Relaxed surfaces of Ac3Pt8In (R3m)

Miller indices refer to the conventional cell with roughly a = 5.6 Å, c = 27.4 Å. A slab's termination, or an adsorbate's site, needn't be the most stable one. Unless it was free, the lattice is the bulk crystal's, which may come from another functional.

A (0001) slab (3 Ac, 1 In and 8 Pt atoms), relaxed in RPBE with the first 3 atoms held:
12
Lattice="5.6722 0 0 -2.8361 4.9123 0 0 0 24.1289" pbc="T T F"
In 0 0 11.404
Pt 0 3.275 11.62
Ac 2.836 1.637 12.059
Ac 0 0 8.029
Pt 2.836 0.005 9.357
Pt 1.423 2.453 9.357
Pt 4.25 2.453 9.357
Pt 0 1.645 13.87
Pt -1.412 4.09 13.87
Pt 1.412 4.09 13.87
Ac 2.836 1.637 15.784
Pt 0 0 16.089

A (0001) slab with H added as an adsorbate (3 Ac, 1 H, 1 In and 8 Pt atoms), relaxed in RPBE with the first 7 atoms held:
13
Lattice="5.6722 0 0 -2.8361 4.9123 0 0 0 24.1289" pbc="T T F"
Ac 0 0 6.779
Pt 2.836 0.005 8.107
Pt 1.423 2.453 8.107
Pt 4.25 2.453 8.107
In 0 0 10.154
Pt 0 3.275 10.37
Ac 2.836 1.637 10.809
Pt 0.001 1.633 12.633
Pt -1.418 4.091 12.63
Pt 1.419 4.091 12.628
Ac 2.838 1.619 14.586
Pt 2.832 4.897 14.9
H 2.813 4.877 16.511

A (0001) slab with CO added as an adsorbate (3 Ac, 1 C, 1 In, 1 O and 8 Pt atoms), relaxed in RPBE with the first 7 atoms held:
14
Lattice="5.6722 0 0 -2.8361 4.9123 0 0 0 24.1289" pbc="T T F"
Ac 0 0 6.779
Pt 2.836 0.005 8.107
Pt 1.423 2.453 8.107
Pt 4.25 2.453 8.107
In 0 0 10.154
Pt 0 3.275 10.37
Ac 2.836 1.637 10.809
Pt 0.001 1.652 12.663
Pt -1.403 4.086 12.663
Pt 1.406 4.087 12.659
Ac 2.855 1.621 14.546
Pt -2.83 4.902 14.892
C 2.818 4.894 16.744
O 2.79 4.88 17.918
